Relaxed structures: Ge/In0.3125Al0.25Ga0.4375As on Ge(110)

Each layer is strained to the substrate's lattice, and an alloy is one quasirandom cell.

Bulk In0.3125Al0.25Ga0.4375As, strained in its (110) plane (4 Al, 16 As, 7 Ga and 5 In atoms), relaxed in r2SCAN+rVV10:
32
Lattice="7.9903 0 0 0 11.3 0 0 0 8.3229" pbc="T T T"
As 6.004 4.326 0.941
As 1.99 4.425 1.039
Ga 7.968 5.745 1.021
Al 4.02 5.75 1.024
As 5.975 9.849 1.038
As 2.012 9.865 1.026
Ga 7.974 11.233 1.026
Al 4.005 11.251 1.021
As 3.993 1.284 3.014
As 7.982 7.131 3.01
As 7.985 1.211 3.127
In 1.978 2.848 3.083
In 6.006 2.856 3.091
As 4.013 7.066 3.123
Al 2.006 8.49 3.088
Ga 5.992 8.492 3.087
As 2.094 4.31 5.197
Al 4.023 5.736 5.219
In 7.966 5.751 5.212
As 6.075 9.739 5.204
As 1.908 9.755 5.212
Ga 7.973 11.225 5.223
In 4.004 11.259 5.227
As 5.902 4.212 5.306
As 7.905 1.301 7.284
Ga 6.007 2.831 7.319
In 1.983 2.852 7.316
As 3.998 7.09 7.281
Ga 2.002 8.496 7.313
Ga 5.989 8.495 7.315
As 4.085 1.378 7.397
As -0.001 7.152 7.385

A superlattice of the two layers (8 Al, 32 As, 14 Ga, 64 Ge and 10 In atoms), relaxed in r2SCAN:
128
Lattice="7.9903 0 0 0 11.3 0 0 0 32.6264" pbc="T T T"
Ge 2.008 9.943 0.942
Ge 7.976 0.022 0.986
Ge 6.007 4.271 0.963
Ge 4.017 5.705 1.01
Ge 5.983 9.916 0.973
Ge 4.009 0.029 1.077
Ge 1.988 4.359 1.072
Ge 7.97 5.717 1.097
Ge 0 1.514 2.957
Ge 3.996 1.526 3.011
Ge 1.997 2.934 3.037
Ge 5.995 2.931 3.003
Ge 4.006 7.173 2.979
Ge 7.981 7.187 3.035
Ge 2 8.583 2.981
Ge 5.992 8.59 3.021
Ge 0.005 0.101 4.972
Ge 3.991 0.106 5.003
Ge 1.996 4.331 5.032
Ge 5.996 4.334 5.005
Ge 0.002 5.748 5.01
Ge 3.994 5.745 4.98
Ge 2.001 9.984 4.993
Ge 5.99 10 5.012
Ge 0.003 1.508 6.988
Ge 3.994 1.513 7.002
Ge 1.998 2.925 7.023
Ge 5.994 2.923 7.003
Ge 0 7.166 6.998
Ge 3.997 7.161 6.984
Ge 1.999 8.575 6.998
Ge 5.993 8.578 7.004
Ge 0.001 0.094 8.994
Ge 3.996 0.095 8.992
Ge 1.997 4.344 9.009
Ge 5.995 4.34 8.999
Ge 0 5.756 8.992
Ge 3.997 5.755 8.992
Ge 2 9.981 9.005
Ge 5.992 9.982 9.01
Ge 0.002 1.51 10.997
Ge 3.996 1.514 10.98
Ge 1.999 2.924 10.995
Ge 5.994 2.923 10.995
Ge 0 7.163 10.987
Ge 3.997 7.157 11.002
Ge 2 8.576 11.015
Ge 5.993 8.576 11.017
Ge 0.002 0.119 13.016
Ge 3.996 0.13 12.988
Ge 1.998 4.337 12.986
Ge 5.995 4.334 12.994
Ge 0.001 5.748 12.973
Ge 3.997 5.751 13.007
Ge 2.003 10.012 13.009
Ge 5.99 10.015 13.007
Ge 2.001 2.865 14.938
Ge 5.987 8.519 14.947
Ge 3.996 1.454 15.038
Ge 5.993 2.863 14.957
Ge -0.001 7.135 14.972
Ge 3.998 7.113 15.039
Ge 2.005 8.516 14.951
Ge 0.004 1.452 15.077
As 1.989 4.284 16.926
Ga 7.989 5.696 16.909
As 6.004 4.279 16.958
Al 3.999 5.677 17.033
As 2 9.804 17.048
As 5.993 9.821 17.029
Ga 0.004 11.239 17.016
Al 3.991 11.214 16.957
As 3.997 1.181 18.994
In 1.978 2.744 19.021
As 0 7.011 18.961
Ga 5.999 8.386 19.047
In 6.009 2.755 19.079
As 4.005 6.966 19.134
Al 1.999 8.382 19.084
As 7.986 1.114 19.162
As 2.095 4.213 21.135
Al 4.021 5.638 21.216
In 7.965 5.653 21.179
As 6.075 9.629 21.17
As 1.908 9.655 21.195
Ga 7.971 11.119 21.232
In 4.005 11.157 21.208
As 5.899 4.117 21.287
As 7.902 1.205 23.272
Ga 6.003 2.729 23.293
In 1.982 2.753 23.26
As 3.995 6.985 23.27
Ga 2.001 8.39 23.288
Ga 5.989 8.386 23.281
As 4.083 1.277 23.373
As 0 7.045 23.358
As 6.002 4.223 25.234
As 1.99 4.314 25.316
Al 4.016 5.64 25.322
Ga 7.969 5.637 25.317
As 5.974 9.75 25.318
As 2.011 9.767 25.314
Ga 7.974 11.135 25.324
Al 4.005 11.152 25.323
As 3.995 1.181 27.32
As 7.981 7.023 27.305
As 7.981 1.116 27.416
In 1.978 2.746 27.368
In 6.002 2.762 27.386
As 4.011 6.964 27.406
Al 2.004 8.38 27.359
Ga 5.991 8.385 27.356
As 2.092 4.219 29.477
Al 4.019 5.638 29.498
In 7.964 5.661 29.525
As 1.905 9.632 29.476
As 6.074 9.611 29.474
In 4.002 11.134 29.526
Ga 7.969 11.098 29.485
As 5.897 4.125 29.594
As 7.903 1.261 31.485
In 1.973 2.826 31.643
Ga 6.006 2.795 31.643
As 3.995 7.024 31.551
Ga 2.008 8.465 31.63
Ga 5.982 8.46 31.64
As 4.076 1.332 31.656
As 0.001 7.085 31.711
